Relaxed structures: P63/mmc Ti(0001) on P21/c Ba2TiO4(10-1)

11 cells of Ti(0001) on 1 of Ba2TiO4(10-1), with [5-4-10] along [010]; the film is strained by +1.8% and −3.5% in the plane and +0.2% along its normal. The learned potential PET-MAD placed the film on the substrate, for up to three pairs of terminations. DFT then relaxed up to 6 Å on each side of the interface, with the rest of the substrate held and the rest of the film rigid, and the same atoms of each slab alone.

The strained slab of P63/mmc Ti(0001) alone (Ti55), relaxed in r2SCAN+rVV10:
55
Lattice="7.6536 0 0 0 10.497 0 0 0 22.4" pbc="T T F"
Ti 6.483 0.337 6.668
Ti 1.612 1.292 6.67
Ti 4.395 2.246 6.668
Ti 7.178 3.2 6.671
Ti 2.307 4.155 6.669
Ti 5.091 5.11 6.667
Ti 0.22 6.064 6.669
Ti 3.004 7.017 6.67
Ti 5.786 7.971 6.67
Ti 0.916 8.926 6.668
Ti 3.7 9.883 6.669
Ti 0.52 0.113 8.834
Ti 3.304 1.068 8.836
Ti 6.086 2.02 8.835
Ti 1.217 2.975 8.836
Ti 4.001 3.93 8.834
Ti 6.782 4.885 8.835
Ti 1.911 5.838 8.835
Ti 4.696 6.792 8.835
Ti 7.479 7.747 8.835
Ti 2.608 8.702 8.834
Ti 5.391 9.655 8.835
Ti 6.452 0.323 11.202
Ti 1.582 1.278 11.202
Ti 4.365 2.232 11.202
Ti 7.148 3.186 11.202
Ti 2.277 4.141 11.202
Ti 5.061 5.095 11.202
Ti 0.19 6.049 11.202
Ti 2.973 7.003 11.202
Ti 5.756 7.958 11.202
Ti 0.886 8.912 11.202
Ti 3.669 9.866 11.202
Ti 0.53 0.113 13.561
Ti 3.313 1.067 13.561
Ti 6.096 2.022 13.561
Ti 1.226 2.976 13.561
Ti 4.009 3.93 13.561
Ti 6.792 4.884 13.561
Ti 1.922 5.839 13.561
Ti 4.705 6.793 13.561
Ti 7.488 7.747 13.561
Ti 2.618 8.701 13.561
Ti 5.401 9.656 13.561
Ti 6.496 0.355 15.742
Ti 1.625 1.309 15.742
Ti 4.408 2.263 15.742
Ti 7.191 3.218 15.742
Ti 2.321 4.172 15.742
Ti 5.104 5.126 15.742
Ti 0.234 6.08 15.742
Ti 3.017 7.035 15.742
Ti 5.8 7.989 15.742
Ti 0.929 8.943 15.742
Ti 3.713 9.898 15.742
